Relaxed structures: P6222 CrSi2(10-10) on Fm-3m KCl(100)

2 cells of CrSi2(10-10) on 3 of KCl(100), with [1-210] along [011]; the film is strained by +4.9% and +1.2% in the plane and −1.2% along its normal. The learned potential PET-MAD placed the film on the substrate, for up to three pairs of terminations. DFT then relaxed up to 6 Å on each side of the interface, with the rest of the substrate held and the rest of the film rigid, and the same atoms of each slab alone.

The interface (18 Cl, 36 Cr, 18 K and 72 Si atoms), relaxed in r2SCAN+rVV10:
144
Lattice="4.4126 0 0 0 13.2377 0 0 0 53.76" pbc="T T F"
Cl 4.41 0.002 6.839
Cl 4.41 4.414 6.839
Cl 4.41 8.827 6.839
K 2.205 2.208 6.865
K 2.205 6.621 6.865
K 2.205 11.033 6.865
K 0.007 0.005 9.957
Cl 2.209 2.209 9.957
K 0.007 4.418 9.957
Cl 2.209 6.622 9.957
K 0.007 8.83 9.957
Cl 2.209 11.035 9.957
Cl 0 0 13.082
K 2.206 2.206 13.082
Cl 0 4.413 13.082
K 2.206 6.619 13.082
Cl 0 8.825 13.082
K 2.206 11.031 13.082
K 0 0 16.202
Cl 2.206 2.206 16.202
K 0 4.413 16.202
Cl 2.206 6.619 16.202
K 0 8.825 16.202
Cl 2.206 11.031 16.202
K 2.177 2.256 19.176
Cl 4.375 4.441 19.304
Cl 4.389 13.193 19.252
K 2.182 6.569 19.4
K 2.191 11.043 19.367
Cl 4.399 8.843 19.62
Cl 2.055 2.209 22.068
K 4.306 0.251 22.298
Cl 1.922 6.182 22.525
Cl 2.156 11.392 22.676
K 4.226 4.019 22.836
K 0.278 8.934 22.864
Cr 1.976 5.969 24.85
Cr 2.023 12.336 24.872
Si 2.982 1.212 25.366
Si 2.985 7.956 25.467
Si 2 3.714 25.875
Si 4.219 5.876 25.855
Si 4.251 12.411 25.854
Si 1.926 10.26 26.005
Cr 0.866 1.383 26.602
Cr 0.846 8.06 26.673
Si 4.185 3.598 27.172
Si 2.002 5.827 27.211
Si 2.024 12.439 27.218
Si 4.169 10.218 27.269
Si 3.107 1.402 27.806
Si 3.093 8.014 27.873
Cr 2.001 3.603 28.441
Cr 4.199 5.79 28.448
Cr 2 10.222 28.496
Cr 4.207 12.406 28.454
Si 0.898 1.38 29.053
Si 0.886 8 29.086
Si 4.209 3.585 29.691
Si 1.988 5.785 29.709
Si 4.206 10.208 29.734
Si 1.992 12.419 29.718
Cr 3.102 1.379 30.319
Cr 3.096 7.989 30.338
Si 1.988 3.584 30.94
Si 4.209 5.792 30.939
Si 1.988 10.203 30.94
Si 4.209 12.411 30.939
Si 0.891 1.377 31.569
Si 0.891 7.995 31.569
Cr 4.201 3.587 32.192
Cr 1.997 5.79 32.192
Cr 4.201 10.206 32.192
Cr 1.997 12.409 32.192
Si 3.097 1.379 32.814
Si 3.097 7.997 32.814
Si 2.001 3.587 33.446
Si 4.196 5.788 33.446
Si 2.001 10.206 33.446
Si 4.196 12.407 33.446
Cr 0.893 1.38 34.056
Cr 0.893 7.999 34.056
Si 4.195 3.584 34.672
Si 2.003 5.792 34.671
Si 4.195 10.203 34.672
Si 2.003 12.411 34.671
Si 3.098 1.377 35.3
Si 3.098 7.995 35.3
Cr 1.995 3.587 35.924
Cr 4.203 5.79 35.923
Cr 1.995 10.206 35.924
Cr 4.203 12.409 35.923
Si 0.891 1.379 36.546
Si 0.891 7.997 36.546
Si 4.207 3.587 37.178
Si 1.99 5.788 37.177
Si 4.207 10.206 37.178
Si 1.99 12.407 37.177
Cr 3.099 1.38 37.788
Cr 3.099 7.999 37.788
Si 1.988 3.584 38.403
Si 4.209 5.792 38.403
Si 1.988 10.203 38.403
Si 4.209 12.411 38.403
Si 0.891 1.377 39.032
Si 0.891 7.995 39.032
Cr 4.201 3.587 39.656
Cr 1.997 5.79 39.655
Cr 4.201 10.206 39.656
Cr 1.997 12.409 39.655
Si 3.097 1.379 40.277
Si 3.097 7.997 40.277
Si 2.001 3.587 40.909
Si 4.196 5.788 40.909
Si 2.001 10.206 40.909
Si 4.196 12.407 40.909
Cr 0.893 1.38 41.52
Cr 0.893 7.999 41.52
Si 4.188 3.585 42.144
Si 2.008 5.786 42.145
Si 4.188 10.204 42.144
Si 2.008 12.405 42.145
Si 3.099 1.377 42.779
Si 3.099 7.996 42.779
Cr 1.998 3.587 43.374
Cr 4.208 5.777 43.362
Cr 1.998 10.206 43.374
Cr 4.208 12.395 43.362
Si 0.896 1.361 44.044
Si 0.896 7.98 44.044
Si 4.229 3.575 44.649
Si 4.229 10.194 44.649
Si 1.957 5.778 44.653
Si 1.957 12.396 44.653
Cr 3.077 1.322 45.211
Cr 3.077 7.941 45.211
Si 4.123 5.767 45.941
Si 4.123 12.386 45.941
Si 2.024 3.49 45.968
Si 2.024 10.109 45.968
Si 0.793 1.431 46.521
Si 0.793 8.049 46.521
Cr 4.203 3.547 46.932
Cr 4.203 10.166 46.932

The strained slab of P6222 CrSi2(10-10) alone (36 Cr and 72 Si atoms), relaxed in r2SCAN+rVV10:
108
Lattice="4.4126 0 0 0 13.2377 0 0 0 35.84" pbc="T T F"
Cr 1.942 5.867 6.927
Cr 1.942 12.486 6.927
Si 2.977 1.291 7.356
Si 2.977 7.91 7.356
Si 1.939 3.664 7.915
Si 4.183 5.845 7.875
Si 1.939 10.283 7.915
Si 4.183 12.464 7.875
Cr 0.835 1.427 8.623
Cr 0.835 8.046 8.623
Si 4.155 3.598 9.215
Si 1.985 5.822 9.226
Si 4.155 10.216 9.215
Si 1.985 12.44 9.226
Si 3.077 1.406 9.814
Si 3.077 8.025 9.814
Cr 4.178 5.797 10.445
Cr 4.178 12.416 10.445
Cr 1.979 3.606 10.461
Cr 1.979 10.224 10.461
Si 0.871 1.389 11.06
Si 0.871 8.008 11.06
Si 4.184 3.591 11.706
Si 1.967 5.799 11.71
Si 4.184 10.21 11.706
Si 1.967 12.418 11.71
Cr 3.077 1.379 12.322
Cr 3.077 7.998 12.322
Si 1.966 3.59 12.932
Si 4.187 5.798 12.932
Si 1.966 10.209 12.932
Si 4.187 12.417 12.932
Si 0.87 1.382 13.561
Si 0.87 8.001 13.561
Cr 4.179 3.593 14.185
Cr 1.975 5.796 14.184
Cr 4.179 10.212 14.185
Cr 1.975 12.415 14.184
Si 3.075 1.385 14.806
Si 3.075 8.003 14.806
Si 1.979 3.593 15.438
Si 4.174 5.794 15.438
Si 1.979 10.212 15.438
Si 4.174 12.413 15.438
Cr 0.871 1.386 16.049
Cr 0.871 8.005 16.049
Si 4.173 3.59 16.664
Si 1.981 5.798 16.664
Si 4.173 10.209 16.664
Si 1.981 12.417 16.664
Si 3.076 1.382 17.293
Si 3.076 8.001 17.293
Cr 1.973 3.593 17.916
Cr 4.181 5.796 17.916
Cr 1.973 10.212 17.916
Cr 4.181 12.415 17.916
Si 0.869 1.385 18.538
Si 0.869 8.003 18.538
Si 4.185 3.593 19.17
Si 1.968 5.794 19.17
Si 4.185 10.212 19.17
Si 1.968 12.413 19.17
Cr 3.077 1.386 19.781
Cr 3.077 8.005 19.781
Si 1.966 3.59 20.396
Si 4.187 5.798 20.395
Si 1.966 10.209 20.396
Si 4.187 12.417 20.395
Si 0.87 1.382 21.025
Si 0.87 8.001 21.025
Cr 4.179 3.593 21.648
Cr 1.975 5.796 21.648
Cr 4.179 10.212 21.648
Cr 1.975 12.415 21.648
Si 3.075 1.385 22.27
Si 3.075 8.003 22.27
Si 1.979 3.593 22.902
Si 4.174 5.794 22.901
Si 1.979 10.212 22.902
Si 4.174 12.413 22.901
Cr 0.871 1.386 23.512
Cr 0.871 8.005 23.512
Si 4.166 3.591 24.137
Si 1.986 5.792 24.137
Si 4.166 10.21 24.137
Si 1.986 12.411 24.137
Si 3.078 1.383 24.771
Si 3.078 8.002 24.771
Cr 1.976 3.593 25.366
Cr 4.186 5.782 25.355
Cr 1.976 10.212 25.366
Cr 4.186 12.401 25.355
Si 0.874 1.367 26.037
Si 0.874 7.986 26.037
Si 4.207 3.581 26.642
Si 1.935 5.784 26.645
Si 4.207 10.2 26.642
Si 1.935 12.402 26.645
Cr 3.055 1.328 27.203
Cr 3.055 7.947 27.203
Si 4.102 5.773 27.934
Si 4.102 12.392 27.934
Si 2.002 3.496 27.961
Si 2.002 10.115 27.961
Si 0.772 1.436 28.514
Si 0.772 8.055 28.514
Cr 4.181 3.553 28.924
Cr 4.181 10.172 28.924
